Relaxed structures from a DFT study of the ligand transfer F* + SiHCl(CH3)2 → Cl* + SiHF(CH3)2, which hands Cl to a top Sn atom (originally bonded to 6 F) on SnF4(001)

They can include metastable forms and reference structures, such as a clean host or a free molecule. Learned potentials proposed many of the starting structures, and made any amorphous part.

A slab (C2ClF120H7SiSn30), relaxed in r2SCAN+rVV10 with the first 40 atoms held:
161
Lattice="12.8433 0 0 0.0001 12.8432 0 0 0 30" pbc="T T F"
F 6.421 -0.001 6
F 2.568 1.284 6
F 11.558 2.568 6
F 7.705 3.852 6
F 3.853 5.136 6
F 0 6.421 6
F 8.99 7.705 6
F 5.137 8.99 6
F 1.284 10.274 6
F 10.274 11.558 6
Sn 6.421 -0.001 7.871
F 4.495 0.642 7.851
F 10.916 0.641 7.852
Sn 2.568 1.284 7.872
F 0.641 1.926 7.852
F 7.064 1.926 7.851
Sn 11.558 2.568 7.872
F 3.21 3.21 7.852
F 9.632 3.211 7.852
Sn 7.705 3.852 7.872
F 5.779 4.495 7.852
F 12.201 4.494 7.852
Sn 3.852 5.137 7.872
F 1.926 5.779 7.852
F 8.348 5.779 7.852
Sn -0.001 6.421 7.871
F 4.495 7.063 7.851
F 10.916 7.063 7.852
Sn 8.99 7.705 7.872
F 0.642 8.347 7.852
F 7.063 8.348 7.852
Sn 5.137 8.989 7.872
F 3.21 9.632 7.852
F 9.633 9.632 7.852
Sn 1.284 10.274 7.872
F 5.779 10.916 7.852
F 12.201 10.916 7.852
Sn 10.274 11.558 7.872
F 1.927 12.2 7.852
F 8.348 12.2 7.852
F -0.001 0.002 9.811
F 6.422 -0.001 9.761
F 2.568 1.284 9.761
F 8.99 1.283 9.818
F 5.138 2.57 9.823
F 11.559 2.569 9.762
F 1.285 3.851 9.811
F 7.706 3.853 9.761
F 3.852 5.137 9.761
F 10.274 5.138 9.815
F 0 6.42 9.761
F 6.423 6.419 9.816
F 2.569 7.707 9.815
F 8.989 7.705 9.761
F 5.138 8.99 9.761
F 11.559 8.989 9.816
F 1.284 10.275 9.761
F 7.705 10.276 9.813
F 3.855 11.557 9.813
F 10.274 11.558 9.761
Sn 0 -0.001 11.701
F 4.498 0.641 11.701
F 10.917 0.641 11.704
Sn 8.99 1.285 11.708
F 0.644 1.926 11.707
F 7.064 1.927 11.707
Sn 5.138 2.567 11.713
F 3.212 3.213 11.706
F 9.627 3.213 11.704
Sn 1.285 3.853 11.701
F 5.783 4.493 11.712
F 12.202 4.496 11.703
Sn 10.275 5.137 11.705
F 1.927 5.779 11.702
F 8.347 5.775 11.711
Sn 6.421 6.421 11.706
F 4.494 7.06 11.703
F 10.917 7.064 11.705
Sn 2.569 7.706 11.705
F 0.643 8.349 11.704
F 7.065 8.347 11.703
Sn 11.56 8.99 11.706
F 3.21 9.632 11.705
F 9.634 9.635 11.702
Sn 7.707 10.274 11.702
F 5.781 10.919 11.709
F 12.204 10.916 11.701
Sn 3.853 11.559 11.703
F 1.926 12.2 11.701
F 8.345 12.202 11.71
F 0.005 -0.001 13.591
F 2.601 1.28 13.639
F 8.991 1.282 13.598
F 5.135 2.568 13.604
F 11.536 2.576 13.637
F 1.285 3.855 13.59
F 10.276 5.138 13.594
F 0.004 6.432 13.649
F 6.422 6.42 13.596
F 2.567 7.704 13.595
F 8.996 7.717 13.641
F 5.133 8.973 13.641
F 11.562 8.991 13.595
F 7.706 10.277 13.592
F 3.851 11.558 13.593
F 10.291 11.553 13.646
F 6.406 0.037 13.661
F 7.701 3.824 13.672
F 3.856 5.14 13.651
F 1.279 10.271 13.653
Sn 2.568 1.289 15.528
F 0.643 1.931 15.495
Sn 11.56 2.57 15.527
F 12.195 4.5 15.546
Sn 3.855 5.137 15.541
F 8.355 5.782 15.525
Sn 0.002 6.423 15.539
Sn 8.992 7.706 15.531
Sn 5.139 8.99 15.531
Sn 1.288 10.278 15.543
F 5.774 10.915 15.517
Sn 10.276 11.56 15.536
F 1.931 12.206 15.55
F 8.354 12.207 15.526
F 4.485 0.621 15.612
F 10.924 0.642 15.555
F 7.068 1.922 15.626
F 3.209 3.212 15.557
F 9.631 3.202 15.587
Sn 7.705 3.854 15.561
F 5.777 4.498 15.565
F 1.927 5.777 15.558
F 4.497 7.063 15.572
F 10.921 7.07 15.56
F 7.064 8.348 15.554
F 0.645 8.351 15.579
F 3.211 9.628 15.553
F 9.633 9.633 15.56
F 12.204 10.916 15.573
Sn 6.423 12.842 15.55
F 2.47 1.312 17.4
F 11.61 2.563 17.398
F 7.717 3.936 17.428
F 3.838 5.141 17.414
F 0.004 6.408 17.411
F 8.986 7.698 17.403
F 5.141 9.009 17.404
F 1.311 10.301 17.415
F 10.264 11.565 17.407
F 6.465 12.723 17.417
H 5.103 2.269 17.863
Si 5.059 2.069 19.345
H 4.768 12.463 19.255
H 3.227 0.435 19.573
C 4.294 0.44 19.795
H 3.175 3.58 19.782
H 4.708 4.45 19.889
Cl 7.034 2.038 19.96
C 4.207 3.513 20.134
H 4.424 0.254 20.863
H 4.192 3.403 21.22

A slab (C2ClF120H7SiSn30), relaxed in r2SCAN+rVV10 with the first 40 atoms held:
161
Lattice="12.8433 0 0 0.0001 12.8432 0 0 0 30" pbc="T T F"
F 6.421 -0.001 6
F 2.568 1.284 6
F 11.558 2.568 6
F 7.705 3.852 6
F 3.853 5.136 6
F 0 6.421 6
F 8.99 7.705 6
F 5.137 8.99 6
F 1.284 10.274 6
F 10.274 11.558 6
Sn 6.421 -0.001 7.871
F 4.495 0.642 7.851
F 10.916 0.641 7.852
Sn 2.568 1.284 7.872
F 0.641 1.926 7.852
F 7.064 1.926 7.851
Sn 11.558 2.568 7.872
F 3.21 3.21 7.852
F 9.632 3.211 7.852
Sn 7.705 3.852 7.872
F 5.779 4.495 7.852
F 12.201 4.494 7.852
Sn 3.852 5.137 7.872
F 1.926 5.779 7.852
F 8.348 5.779 7.852
Sn -0.001 6.421 7.871
F 4.495 7.063 7.851
F 10.916 7.063 7.852
Sn 8.99 7.705 7.872
F 0.642 8.347 7.852
F 7.063 8.348 7.852
Sn 5.137 8.989 7.872
F 3.21 9.632 7.852
F 9.633 9.632 7.852
Sn 1.284 10.274 7.872
F 5.779 10.916 7.852
F 12.201 10.916 7.852
Sn 10.274 11.558 7.872
F 1.927 12.2 7.852
F 8.348 12.2 7.852
F 12.841 0.001 9.815
F 2.568 1.283 9.761
F 8.991 1.284 9.822
F 5.135 2.568 9.823
F 11.559 2.569 9.761
F 1.286 3.851 9.817
F 7.706 3.853 9.761
F 3.853 5.136 9.761
F 10.272 5.136 9.812
F -0.001 6.42 9.761
F 6.424 6.42 9.813
F 2.567 7.705 9.815
F 8.99 7.705 9.762
F 5.137 8.99 9.761
F 11.561 8.989 9.812
F 1.284 10.275 9.761
F 7.703 10.275 9.81
F 3.855 11.558 9.813
F 10.274 11.558 9.761
F 6.421 12.842 9.761
Sn -0.001 0 11.705
F 4.495 0.641 11.709
F 10.916 0.641 11.708
Sn 8.989 1.284 11.713
F 0.644 1.925 11.708
F 7.064 1.927 11.704
Sn 5.137 2.568 11.714
F 3.211 3.211 11.711
F 9.63 3.211 11.709
Sn 1.285 3.852 11.707
F 5.78 4.494 11.708
F 12.201 4.492 11.703
Sn 10.275 5.136 11.701
F 1.928 5.778 11.707
F 8.346 5.772 11.711
Sn 6.42 6.421 11.702
F 4.492 7.055 11.699
F 10.919 7.062 11.7
Sn 2.568 7.705 11.705
F 0.642 8.347 11.704
F 7.062 8.348 11.7
Sn 11.559 8.99 11.702
F 3.209 9.632 11.702
F 9.635 9.638 11.695
Sn 7.707 10.274 11.699
F 5.781 10.922 11.712
F 12.202 10.916 11.703
Sn 3.852 11.558 11.703
F 1.926 12.202 11.703
F 8.345 12.202 11.707
F 8.993 1.282 13.603
F 5.131 2.571 13.604
F 11.558 2.562 13.648
F 1.282 3.853 13.597
F 10.278 5.135 13.591
F 0.003 6.419 13.646
F 6.42 6.418 13.592
F 2.566 7.703 13.595
F 9.003 7.73 13.622
F 5.121 8.961 13.627
F 11.56 8.992 13.592
F 1.285 10.271 13.647
F 7.71 10.277 13.588
F 3.849 11.56 13.592
F 10.276 11.56 13.648
F 0.002 12.84 13.595
F 6.435 0.053 13.664
F 2.576 1.284 13.661
F 7.687 3.804 13.667
F 3.858 5.136 13.667
Sn 11.559 2.565 15.538
F 8.353 5.785 15.474
Sn -0.001 6.419 15.536
F 10.919 7.069 15.546
Sn 8.99 7.705 15.512
F 7.065 8.348 15.532
Sn 5.139 8.991 15.517
Sn 1.285 10.272 15.536
F 5.775 10.911 15.465
Sn 10.275 11.559 15.538
F 4.499 0.647 15.585
F 10.933 0.635 15.568
Sn 2.57 1.283 15.55
F 0.642 1.926 15.557
F 3.208 3.211 15.576
F 9.633 3.199 15.557
Sn 7.709 3.854 15.555
F 5.781 4.49 15.586
F 12.195 4.493 15.557
Sn 3.855 5.136 15.557
F 1.926 5.779 15.566
F 4.499 7.064 15.577
F 0.642 8.345 15.561
F 3.208 9.624 15.557
F 9.629 9.634 15.563
F 12.2 10.912 15.556
F 1.93 12.197 15.56
F 8.354 12.207 15.558
Sn 6.423 12.839 15.553
F 7.031 1.936 15.665
F 2.547 1.278 17.421
F 11.57 2.569 17.412
F 7.789 4.015 17.417
F 3.843 5.142 17.427
F 12.829 6.414 17.408
F 8.979 7.681 17.384
F 5.165 9.03 17.388
F 1.278 10.275 17.408
F 10.285 11.549 17.412
F 6.385 12.659 17.414
H 8.687 1.378 17.811
Si 8.469 1.442 19.289
Cl 6.525 2.101 19.58
H 9.466 3.67 19.606
H 7.905 11.907 19.573
H 9.628 12.191 19.85
H 10.662 2.393 19.861
C 9.624 2.681 20.038
C 8.627 12.591 20.02
H 9.463 2.749 21.116
H 8.445 12.623 21.096

A slab (C2ClF120H7SiSn30), relaxed in r2SCAN+rVV10 with the first 40 atoms held:
161
Lattice="12.8433 0 0 0.0001 12.8432 0 0 0 30" pbc="T T F"
F 6.421 -0.001 6
F 2.568 1.284 6
F 11.558 2.568 6
F 7.705 3.852 6
F 3.853 5.136 6
F 0 6.421 6
F 8.99 7.705 6
F 5.137 8.99 6
F 1.284 10.274 6
F 10.274 11.558 6
Sn 6.421 -0.001 7.871
F 4.495 0.642 7.851
F 10.916 0.641 7.852
Sn 2.568 1.284 7.872
F 0.641 1.926 7.852
F 7.064 1.926 7.851
Sn 11.558 2.568 7.872
F 3.21 3.21 7.852
F 9.632 3.211 7.852
Sn 7.705 3.852 7.872
F 5.779 4.495 7.852
F 12.201 4.494 7.852
Sn 3.852 5.137 7.872
F 1.926 5.779 7.852
F 8.348 5.779 7.852
Sn -0.001 6.421 7.871
F 4.495 7.063 7.851
F 10.916 7.063 7.852
Sn 8.99 7.705 7.872
F 0.642 8.347 7.852
F 7.063 8.348 7.852
Sn 5.137 8.989 7.872
F 3.21 9.632 7.852
F 9.633 9.632 7.852
Sn 1.284 10.274 7.872
F 5.779 10.916 7.852
F 12.201 10.916 7.852
Sn 10.274 11.558 7.872
F 1.927 12.2 7.852
F 8.348 12.2 7.852
F 6.421 0.001 9.761
F 2.568 1.284 9.761
F 8.986 1.284 9.809
F 5.14 2.567 9.81
F 11.558 2.567 9.761
F 1.281 3.854 9.815
F 7.705 3.852 9.762
F 3.853 5.137 9.761
F 10.276 5.136 9.814
F 0 6.423 9.761
F 6.418 6.424 9.811
F 2.57 7.705 9.814
F 8.989 7.706 9.761
F 5.136 8.989 9.761
F 11.557 8.992 9.817
F 1.284 10.273 9.761
F 7.707 10.274 9.823
F 3.851 11.559 9.824
F 10.274 11.559 9.761
F 0.002 12.841 9.816
Sn 0 0 11.706
F 4.494 0.642 11.707
F 10.916 0.641 11.699
Sn 8.991 1.284 11.698
F 0.643 1.925 11.705
F 7.061 1.921 11.713
Sn 5.135 2.569 11.699
F 3.207 3.203 11.696
F 9.634 3.21 11.701
Sn 1.283 3.853 11.705
F 5.777 4.496 11.699
F 12.2 4.495 11.705
Sn 10.274 5.138 11.704
F 1.923 5.78 11.703
F 8.351 5.789 11.694
Sn 6.422 6.422 11.701
F 4.497 7.072 11.713
F 10.916 7.064 11.704
Sn 2.567 7.706 11.703
F 0.641 8.35 11.704
F 7.061 8.349 11.709
Sn 11.557 8.99 11.707
F 3.211 9.632 11.709
F 9.631 9.63 11.711
Sn 7.704 10.275 11.713
F 5.778 10.915 11.703
F 12.203 10.916 11.709
Sn 3.853 11.558 11.714
F 1.926 12.202 11.711
F 8.346 12.201 11.708
F 12.839 0.001 13.596
F 8.996 1.282 13.587
F 5.132 2.568 13.588
F 11.565 2.565 13.646
F 1.282 3.851 13.595
F 7.719 3.897 13.617
F 3.839 5.111 13.626
F 10.275 5.14 13.594
F 6.424 6.426 13.59
F 12.838 6.422 13.649
F 2.564 7.709 13.593
F 11.56 8.987 13.597
F 7.71 10.271 13.604
F 3.844 11.562 13.604
F 10.276 11.554 13.648
F 2.569 1.284 13.666
F 8.99 7.697 13.66
F 5.15 9.049 13.67
F 1.291 10.275 13.663
F 6.398 12.784 13.657
F 7.067 1.933 15.434
Sn 6.424 0.004 15.545
Sn 11.557 2.567 15.535
F 9.634 3.219 15.537
Sn 7.704 3.851 15.507
F 5.78 4.498 15.536
Sn 3.853 5.14 15.516
Sn -0.001 6.42 15.538
F 4.49 7.061 15.467
Sn 8.988 7.706 15.549
Sn 10.272 11.556 15.538
F 8.346 12.188 15.549
F 4.496 0.641 15.58
F 10.905 0.642 15.563
Sn 2.57 1.285 15.556
F 0.639 1.924 15.57
F 3.213 3.213 15.573
F 12.202 4.493 15.56
F 1.924 5.775 15.553
F 8.339 5.781 15.591
F 10.913 7.055 15.57
F 0.642 8.347 15.562
F 7.069 8.358 15.561
Sn 5.137 8.989 15.558
F 3.213 9.638 15.592
F 9.651 9.624 15.566
Sn 1.284 10.275 15.553
F 12.2 10.921 15.56
F 1.923 12.202 15.577
F 5.742 10.933 15.673
F 6.517 0.197 17.404
F 2.56 1.29 17.426
F 11.539 2.571 17.407
F 7.689 3.785 17.378
F 3.874 5.177 17.387
F 0 6.42 17.411
F 8.994 7.71 17.423
F 5.107 8.804 17.419
F 1.258 10.27 17.424
F 10.28 11.559 17.412
H 7.41 10.418 17.795
Si 7.178 10.511 19.269
Cl 5.223 11.155 19.524
H 8.201 12.741 19.538
H 6.669 8.12 19.569
H 8.369 8.467 19.917
H 9.358 11.448 19.887
C 7.347 8.834 20.036
C 8.32 11.766 20.011
H 7.117 8.877 21.102
H 8.12 11.874 21.079
